Relaxed structures: P63/mmc MoS2(0001) on P63/mmc BN(0001)

4 cells of MoS2(0001) on 7 of BN(0001), with [2-1-10] along [5-4-10]; the film is strained by +4.3% and +4.3% in the plane and −1.7% along its normal. The learned potential PET-MAD placed the film on the substrate, for up to three pairs of terminations. DFT then relaxed up to 6 Å on each side of the interface, with the rest of the substrate held and the rest of the film rigid, and the same atoms of each slab alone.

The interface (42 B, 16 Mo, 42 N and 32 S atoms), relaxed in r2SCAN+rVV10:
132
Lattice="-1.2511 6.5011 0 -5.0046 -4.3341 0 0 0 56" pbc="T T F"
B -4.988 -2.889 7.414
N -4.988 -1.444 7.414
N -2.486 -1.444 7.414
B -3.737 -0.722 7.414
B -1.234 -0.722 7.414
N -3.737 0.723 7.414
N -1.235 0.723 7.414
B -4.988 1.445 7.414
B -2.486 1.445 7.414
N -4.988 2.89 7.414
N -2.486 2.89 7.414
B -3.737 3.612 7.414
B -1.234 3.612 7.414
N -1.235 5.057 7.414
N -5.014 -2.898 10.737
B -5.014 -1.454 10.738
B -2.512 -1.454 10.738
N -3.763 -0.732 10.737
N -1.261 -0.731 10.737
B -3.763 0.713 10.738
B -1.261 0.713 10.738
N -5.014 1.436 10.737
N -2.512 1.436 10.737
B -5.014 2.88 10.738
B -2.512 2.88 10.738
N -3.763 3.603 10.737
N -1.261 3.603 10.737
B -1.261 5.047 10.738
B -5.005 -2.889 14.106
N -5.005 -1.445 14.106
N -2.502 -1.445 14.106
B -3.753 -0.722 14.106
B -1.251 -0.722 14.106
N -3.753 0.722 14.106
N -1.251 0.722 14.106
B -5.005 1.445 14.106
B -2.502 1.445 14.106
N -5.005 2.889 14.106
N -2.502 2.889 14.106
B -3.753 3.612 14.106
B -1.251 3.612 14.106
N -1.251 5.056 14.106
N -5.005 -2.889 17.342
B -5.005 -1.445 17.342
B -2.502 -1.445 17.342
N -3.753 -0.722 17.342
N -1.251 -0.722 17.342
B -3.753 0.722 17.342
B -1.251 0.722 17.342
N -5.005 1.445 17.342
N -2.502 1.445 17.342
B -5.005 2.889 17.342
B -2.502 2.889 17.342
N -3.753 3.612 17.342
N -1.251 3.612 17.342
B -1.251 5.056 17.342
B -5.003 -2.883 20.677
N -5.003 -1.439 20.677
N -2.501 -1.439 20.677
B -3.752 -0.716 20.677
B -1.25 -0.716 20.677
N -3.752 0.728 20.677
N -1.25 0.728 20.677
B -5.003 1.451 20.677
B -2.501 1.451 20.676
N -5.003 2.895 20.677
N -2.501 2.896 20.677
B -3.752 3.618 20.677
B -1.25 3.618 20.676
N -1.25 5.063 20.677
N -5.015 -2.881 23.951
B -5.016 -1.437 23.972
B -2.513 -1.435 23.983
N -3.765 -0.714 23.984
N -1.26 -0.714 23.987
B -3.764 0.731 23.986
B -1.261 0.731 23.975
N -5.014 1.454 23.98
N -2.513 1.453 23.992
B -5.015 2.899 23.966
B -2.513 2.898 23.986
N -3.764 3.622 23.977
N -1.262 3.62 23.989
B -1.261 5.065 23.986
S -5.095 -2.656 27.321
S -2.593 -0.491 27.32
S -5.721 0.592 27.319
S -3.216 2.756 27.32
Mo -4.469 -0.852 28.834
Mo -1.966 1.314 28.835
Mo -5.095 2.398 28.833
Mo -2.593 4.564 28.833
S -5.094 -2.658 30.349
S -2.592 -0.492 30.348
S -5.721 0.592 30.347
S -3.218 2.759 30.348
S -4.47 -0.852 33.429
S -1.968 1.315 33.429
S -5.096 2.398 33.429
S -2.593 4.565 33.429
Mo -5.095 -2.659 34.948
Mo -2.592 -0.492 34.948
Mo -5.72 0.592 34.948
Mo -3.218 2.759 34.948
S -4.47 -0.853 36.468
S -1.968 1.314 36.468
S -5.096 2.397 36.468
S -2.594 4.564 36.468
S -5.096 -2.661 39.522
S -2.593 -0.493 39.522
S -5.721 0.59 39.522
S -3.219 2.757 39.522
Mo -4.471 -0.854 41.041
Mo -1.969 1.313 41.041
Mo -5.096 2.396 41.041
Mo -2.594 4.563 41.041
S -5.096 -2.661 42.56
S -2.594 -0.494 42.56
S -5.722 0.59 42.56
S -3.22 2.757 42.56
S -4.47 -0.846 45.597
S -1.968 1.321 45.597
S -5.096 2.405 45.597
S -2.593 4.572 45.597
Mo -5.094 -2.653 47.117
Mo -2.592 -0.486 47.117
Mo -5.72 0.597 47.117
Mo -3.218 2.764 47.117
S -4.469 -0.848 48.636
S -1.967 1.319 48.636
S -5.095 2.403 48.636
S -2.593 4.57 48.636

The strained slab of P63/mmc MoS2(0001) alone (16 Mo and 32 S atoms), relaxed in r2SCAN+rVV10:
48
Lattice="-1.2511 6.5011 0 -5.0046 -4.3341 0 0 0 34.56" pbc="T T F"
S -5.094 -2.657 6.627
S -2.592 -0.49 6.627
S -5.72 0.594 6.627
S -3.217 2.761 6.627
Mo -4.468 -0.851 8.14
Mo -1.966 1.316 8.14
Mo -5.094 2.399 8.141
Mo -2.592 4.566 8.141
S -5.094 -2.657 9.655
S -2.592 -0.49 9.655
S -5.72 0.593 9.655
S -3.217 2.76 9.655
S -4.472 -0.855 12.715
S -1.969 1.312 12.715
S -5.097 2.396 12.715
S -2.595 4.563 12.715
Mo -5.096 -2.661 14.234
Mo -2.594 -0.494 14.234
Mo -5.722 0.589 14.234
Mo -3.22 2.756 14.234
S -4.472 -0.856 15.753
S -1.97 1.311 15.753
S -5.098 2.394 15.753
S -2.595 4.561 15.753
S -5.097 -2.663 18.808
S -2.595 -0.496 18.808
S -5.723 0.587 18.808
S -3.22 2.754 18.808
Mo -4.473 -0.857 20.326
Mo -1.97 1.31 20.326
Mo -5.098 2.393 20.326
Mo -2.596 4.561 20.326
S -5.098 -2.663 21.846
S -2.596 -0.496 21.846
S -5.724 0.587 21.846
S -3.222 2.754 21.846
S -4.472 -0.848 24.883
S -1.97 1.319 24.883
S -5.097 2.402 24.883
S -2.595 4.569 24.883
Mo -5.096 -2.656 26.403
Mo -2.594 -0.489 26.403
Mo -5.722 0.594 26.403
Mo -3.219 2.762 26.403
S -4.471 -0.85 27.921
S -1.969 1.317 27.921
S -5.097 2.4 27.921
S -2.594 4.567 27.921
